Relaxed structures from a DFT study of RuO2 adsorbed on Al-terminated RuAl(100) precovered with 20.5 O per nm²

They can include metastable forms and reference structures, such as a clean host or a free molecule. Learned potentials proposed many of the starting structures, and made any amorphous part.

A slab (Al48O24Ru37), relaxed in rev-vdW-DF2 with the first 48 atoms held:
109
Lattice="10.7907 0 0 -4.1503 9.9606 0 0 0 25" pbc="T T F"
Al 0 0 6
Al 4.15 0.83 6
Al 8.3 1.66 6
Al 1.66 2.49 6
Al 5.81 3.32 6
Al -0.83 4.15 6
Al 3.32 4.98 6
Al 7.471 5.81 6
Al 0.83 6.64 6
Al 4.98 7.471 6
Al -1.66 8.3 6
Al 2.49 9.131 6
Ru 2.075 0.415 7.496
Ru 6.225 1.245 7.496
Ru -0.415 2.075 7.496
Ru 3.735 2.905 7.496
Ru 7.886 3.735 7.496
Ru 1.245 4.565 7.496
Ru 5.395 5.395 7.496
Ru -1.245 6.225 7.496
Ru 2.905 7.056 7.496
Ru 7.055 7.886 7.496
Ru 0.415 8.716 7.496
Ru 4.565 9.546 7.496
Al 0 0 8.993
Al 4.15 0.83 8.993
Al 8.3 1.66 8.993
Al 1.66 2.49 8.993
Al 5.81 3.32 8.993
Al -0.83 4.15 8.993
Al 3.32 4.98 8.993
Al 7.471 5.81 8.993
Al 0.83 6.64 8.993
Al 4.98 7.471 8.993
Al -1.66 8.3 8.993
Al 2.49 9.131 8.993
Ru 2.075 0.415 10.489
Ru 6.225 1.245 10.489
Ru -0.415 2.075 10.489
Ru 3.735 2.905 10.489
Ru 7.886 3.735 10.489
Ru 1.245 4.565 10.489
Ru 5.395 5.395 10.489
Ru -1.245 6.225 10.489
Ru 2.905 7.056 10.489
Ru 7.055 7.886 10.489
Ru 0.415 8.716 10.489
Ru 4.565 9.546 10.489
Al 4.142 0.82 11.928
Al 8.313 1.622 11.893
Al 1.671 2.482 11.906
Al 5.788 3.343 11.897
Al -0.841 4.149 11.908
Al 3.329 4.989 11.892
Al 7.489 5.821 11.934
Al 4.99 7.475 11.927
Al 2.483 9.135 11.926
Al -4.133 9.953 11.913
Al 0.771 6.652 11.959
Al -1.626 8.304 11.973
Ru 6.228 1.319 13.383
Ru -0.419 2.024 13.385
Ru 3.747 2.977 13.431
Ru 7.862 3.615 13.378
Ru 1.247 4.565 13.365
Ru 5.401 5.427 13.431
Ru 2.872 7.003 13.397
Ru 7.087 7.954 13.444
Ru 4.568 9.528 13.416
Ru 2.097 0.463 13.45
Ru -1.267 6.183 13.506
Ru 0.413 8.718 13.476
O 0.448 3.305 14.747
O 4.505 4.274 14.77
O 8.82 4.61 14.844
O 5.258 0.286 14.897
O 9.596 0.752 14.918
O 7.114 2.412 14.865
O 2.026 5.709 14.926
O 6.277 6.734 14.925
O 3.695 8.226 14.851
O 2.914 1.735 14.995
O -2.859 9.275 14.984
Al -1.147 8.641 15.543
O -1.559 6.912 15.639
Al 7.747 5.888 15.654
Al 0.342 6.163 15.68
O 0.763 7.909 15.748
Al 2.21 8.967 15.681
Al 8.152 1.232 15.903
Al 1.665 2.652 15.973
Al 3.388 4.992 16.047
Al 4.357 1.37 16.147
Al 4.995 7.542 16.068
Al 0.163 0.129 16.299
Al -0.831 3.503 16.253
O 7.235 0.044 16.708
O 0.223 1.922 16.684
Al 6.773 3.365 16.659
O 2.711 3.643 16.843
O -0.039 4.926 16.81
O 4.005 6.377 16.803
O 5.83 8.801 16.833
O 8.477 2.699 16.872
O 6.953 5.04 16.886
O 5.386 2.447 16.957
O 1.6 0.036 17.522
Ru -0.844 9.705 17.801
O 0.516 9.04 18.51

A slab (Al48O24Ru37), relaxed in rev-vdW-DF2 with the first 48 atoms held:
109
Lattice="10.7907 0 0 -4.1503 9.9606 0 0 0 25" pbc="T T F"
Al 0 0 6
Al 4.15 0.83 6
Al 8.3 1.66 6
Al 1.66 2.49 6
Al 5.81 3.32 6
Al -0.83 4.15 6
Al 3.32 4.98 6
Al 7.471 5.81 6
Al 0.83 6.64 6
Al 4.98 7.471 6
Al -1.66 8.3 6
Al 2.49 9.131 6
Ru 2.075 0.415 7.496
Ru 6.225 1.245 7.496
Ru -0.415 2.075 7.496
Ru 3.735 2.905 7.496
Ru 7.886 3.735 7.496
Ru 1.245 4.565 7.496
Ru 5.395 5.395 7.496
Ru -1.245 6.225 7.496
Ru 2.905 7.056 7.496
Ru 7.055 7.886 7.496
Ru 0.415 8.716 7.496
Ru 4.565 9.546 7.496
Al 0 0 8.993
Al 4.15 0.83 8.993
Al 8.3 1.66 8.993
Al 1.66 2.49 8.993
Al 5.81 3.32 8.993
Al -0.83 4.15 8.993
Al 3.32 4.98 8.993
Al 7.471 5.81 8.993
Al 0.83 6.64 8.993
Al 4.98 7.471 8.993
Al -1.66 8.3 8.993
Al 2.49 9.131 8.993
Ru 2.075 0.415 10.489
Ru 6.225 1.245 10.489
Ru -0.415 2.075 10.489
Ru 3.735 2.905 10.489
Ru 7.886 3.735 10.489
Ru 1.245 4.565 10.489
Ru 5.395 5.395 10.489
Ru -1.245 6.225 10.489
Ru 2.905 7.056 10.489
Ru 7.055 7.886 10.489
Ru 0.415 8.716 10.489
Ru 4.565 9.546 10.489
Al 4.146 0.834 11.918
Al 8.309 1.611 11.902
Al 1.67 2.483 11.897
Al 5.792 3.333 11.9
Al -0.84 4.14 11.902
Al 3.33 5 11.894
Al 7.476 5.819 11.922
Al 4.976 7.478 11.933
Al 2.486 9.134 11.918
Al -4.143 9.948 11.91
Al 0.773 6.655 11.971
Al -1.603 8.306 11.985
Ru 2.101 0.464 13.425
Ru 6.222 1.297 13.409
Ru -0.411 2.015 13.38
Ru 3.749 2.984 13.422
Ru 7.867 3.617 13.377
Ru 1.252 4.555 13.359
Ru 5.399 5.426 13.426
Ru 2.876 7.022 13.424
Ru 7.076 7.947 13.43
Ru 4.543 9.505 13.444
Ru -1.302 6.151 13.493
Ru 0.463 8.751 13.5
O 0.447 3.293 14.754
O 4.53 4.264 14.776
O 8.811 4.61 14.845
O 9.643 0.736 14.91
O 7.132 2.4 14.854
O 2.058 5.675 14.919
O 6.233 6.742 14.908
O 3.589 8.269 14.9
O 5.296 0.292 14.963
O 2.903 1.731 14.968
O -2.847 9.274 14.958
O 0.737 7.857 15.477
Al -1.163 8.619 15.48
Al 7.706 5.896 15.638
Al 0.333 6.111 15.572
O -1.592 6.902 15.62
Al 8.206 1.247 15.87
Al 1.676 2.651 15.963
Al 3.411 4.988 16.048
Al 2.095 9 16.033
Al 4.339 1.435 16.118
Al 4.944 7.588 16.057
Al -0.804 3.507 16.25
Al 0.208 0.106 16.296
O 0.263 1.898 16.703
Al 6.796 3.353 16.655
O 7.438 0.036 16.756
O 2.784 3.59 16.823
O 0.003 4.932 16.786
O 3.978 6.399 16.807
O 5.925 8.742 16.828
O 8.508 2.716 16.851
O 6.931 5.031 16.872
O 5.435 2.403 16.977
O -2.441 9.932 17.48
O 0.947 9.135 17.589
Ru -0.723 9.657 17.707

A slab (Al48O24Ru37, net moment 0.5 μB), relaxed in rev-vdW-DF2 with the first 48 atoms held:
109
Lattice="10.7907 0 0 -4.1503 9.9606 0 0 0 25" pbc="T T F"
Al 0 0 6
Al 4.15 0.83 6
Al 8.3 1.66 6
Al 1.66 2.49 6
Al 5.81 3.32 6
Al -0.83 4.15 6
Al 3.32 4.98 6
Al 7.471 5.81 6
Al 0.83 6.64 6
Al 4.98 7.471 6
Al -1.66 8.3 6
Al 2.49 9.131 6
Ru 2.075 0.415 7.496
Ru 6.225 1.245 7.496
Ru -0.415 2.075 7.496
Ru 3.735 2.905 7.496
Ru 7.886 3.735 7.496
Ru 1.245 4.565 7.496
Ru 5.395 5.395 7.496
Ru -1.245 6.225 7.496
Ru 2.905 7.056 7.496
Ru 7.055 7.886 7.496
Ru 0.415 8.716 7.496
Ru 4.565 9.546 7.496
Al 0 0 8.993
Al 4.15 0.83 8.993
Al 8.3 1.66 8.993
Al 1.66 2.49 8.993
Al 5.81 3.32 8.993
Al -0.83 4.15 8.993
Al 3.32 4.98 8.993
Al 7.471 5.81 8.993
Al 0.83 6.64 8.993
Al 4.98 7.471 8.993
Al -1.66 8.3 8.993
Al 2.49 9.131 8.993
Ru 2.075 0.415 10.489
Ru 6.225 1.245 10.489
Ru -0.415 2.075 10.489
Ru 3.735 2.905 10.489
Ru 7.886 3.735 10.489
Ru 1.245 4.565 10.489
Ru 5.395 5.395 10.489
Ru -1.245 6.225 10.489
Ru 2.905 7.056 10.489
Ru 7.055 7.886 10.489
Ru 0.415 8.716 10.489
Ru 4.565 9.546 10.489
Al -0.008 0.031 11.939
Al 4.132 0.855 11.88
Al 8.323 1.659 11.935
Al 1.65 2.504 11.914
Al 5.819 3.325 11.906
Al -0.829 4.156 11.946
Al 3.327 4.938 11.892
Al 7.47 5.818 11.931
Al 0.827 6.622 11.946
Al 5.064 7.481 11.853
Al -1.715 8.277 11.905
Al 2.46 9.125 11.906
Ru 4.503 9.459 13.343
Ru 2.103 0.473 13.416
Ru 6.153 1.204 13.403
Ru 3.746 2.9 13.404
Ru 7.869 3.716 13.422
Ru 1.277 4.513 13.42
Ru 5.431 5.438 13.437
Ru 3.152 6.968 13.385
Ru 7.045 7.924 13.45
Ru -0.35 2.206 13.485
Ru -1.297 6.209 13.472
Ru 0.211 8.772 13.456
O 1.644 7.768 14.383
O 9.343 0.842 14.776
O 4.722 4.06 14.813
O 5.164 0.086 14.912
O 2.877 1.771 14.921
O 7.004 2.41 14.851
O 2.56 5.587 14.872
O 3.946 8.234 14.921
O -2.88 9.23 14.893
O 8.586 4.94 14.972
O 6.208 6.765 15.011
O -0.618 7.421 15.031
Al 0.969 6.42 15.521
Al 0.064 0.385 15.709
Al 1.784 3.202 15.688
Al -0.984 3.681 15.729
Al 2.337 8.922 15.698
O 0.365 2.151 15.848
O 0.438 4.728 15.915
Al 8.095 1.436 16.022
Al 5.869 3.22 16.033
Al 4.024 0.932 16.137
Al 7.356 5.78 16.085
Al 3.847 5.023 16.203
Al 5.196 7.877 16.198
Al -1.803 8.295 16.163
O 7.339 0.069 16.687
O 8.687 2.874 16.769
O 2.927 3.714 16.848
O 6.079 4.784 16.759
O 1.777 7.486 16.815
O 6.116 9.19 16.812
O 5.154 1.958 16.882
O -2.567 6.97 16.929
O -1.042 9.65 16.865
Ru 3.405 6.958 17.72
O 4.172 6.446 19.094

A slab (Al48O22Ru36), relaxed in rev-vdW-DF2 with the first 48 atoms held:
106
Lattice="10.7907 0 0 -4.1503 9.9606 0 0 0 25" pbc="T T F"
Al 0 0 6
Al 4.15 0.83 6
Al 8.3 1.66 6
Al 1.66 2.49 6
Al 5.81 3.32 6
Al -0.83 4.15 6
Al 3.32 4.98 6
Al 7.471 5.81 6
Al 0.83 6.64 6
Al 4.98 7.471 6
Al -1.66 8.3 6
Al 2.49 9.131 6
Ru 2.075 0.415 7.496
Ru 6.225 1.245 7.496
Ru -0.415 2.075 7.496
Ru 3.735 2.905 7.496
Ru 7.886 3.735 7.496
Ru 1.245 4.565 7.496
Ru 5.395 5.395 7.496
Ru -1.245 6.225 7.496
Ru 2.905 7.056 7.496
Ru 7.055 7.886 7.496
Ru 0.415 8.716 7.496
Ru 4.565 9.546 7.496
Al 0 0 8.993
Al 4.15 0.83 8.993
Al 8.3 1.66 8.993
Al 1.66 2.49 8.993
Al 5.81 3.32 8.993
Al -0.83 4.15 8.993
Al 3.32 4.98 8.993
Al 7.471 5.81 8.993
Al 0.83 6.64 8.993
Al 4.98 7.471 8.993
Al -1.66 8.3 8.993
Al 2.49 9.131 8.993
Ru 2.075 0.415 10.489
Ru 6.225 1.245 10.489
Ru -0.415 2.075 10.489
Ru 3.735 2.905 10.489
Ru 7.886 3.735 10.489
Ru 1.245 4.565 10.489
Ru 5.395 5.395 10.489
Ru -1.245 6.225 10.489
Ru 2.905 7.056 10.489
Ru 7.055 7.886 10.489
Ru 0.415 8.716 10.489
Ru 4.565 9.546 10.489
Al 10.781 0.008 11.933
Al 4.139 0.832 11.929
Al 8.298 1.646 11.933
Al 1.651 2.512 11.94
Al 5.804 3.313 11.913
Al -0.836 4.121 11.935
Al 3.299 4.983 11.928
Al 7.483 5.808 11.916
Al 0.841 6.611 11.932
Al 5.03 7.483 11.899
Al -1.656 8.308 11.93
Al 2.462 9.155 11.897
Ru 2.997 7.149 13.336
Ru 2.088 0.475 13.441
Ru 6.178 1.209 13.441
Ru -0.416 2.1 13.441
Ru 3.743 2.944 13.425
Ru 7.853 3.684 13.43
Ru 5.445 5.431 13.4
Ru -1.258 6.173 13.417
Ru 7.097 7.92 13.425
Ru 0.406 8.679 13.424
Ru 4.506 9.512 13.395
Ru 1.177 4.47 13.491
O 2.336 5.82 14.737
O 4.646 4.192 14.835
O 9.332 0.841 14.883
O 2.934 1.778 14.944
O 6.956 2.45 14.905
O 8.704 4.87 14.896
O 6.34 6.676 14.896
O -0.42 7.382 14.896
O 3.733 8.292 14.927
O -2.861 9.194 14.914
O 1.186 9.879 14.939
Al -0.932 3.508 15.655
Al 0.864 6.336 15.715
Al 0.009 0.238 15.832
O 0.475 4.568 15.79
Al 1.839 3.07 15.862
Al 4.124 0.855 16.045
Al 3.679 5.34 16.025
Al 7.535 5.736 16.044
Al 5.088 7.565 16.01
Al -1.646 8.271 16.048
Al 8.036 1.478 16.111
O 0.484 1.959 16.082
Al 5.768 3.334 16.055
Al 2.353 8.9 16.058
O 1.593 7.505 16.72
O 5.979 8.872 16.697
O 5.064 2.017 16.832
O 8.775 2.858 16.803
O 2.887 4.034 16.82
O 6.377 4.738 16.802
O -2.268 6.886 16.805
O -0.957 9.619 16.807
O 7.337 0.153 16.891
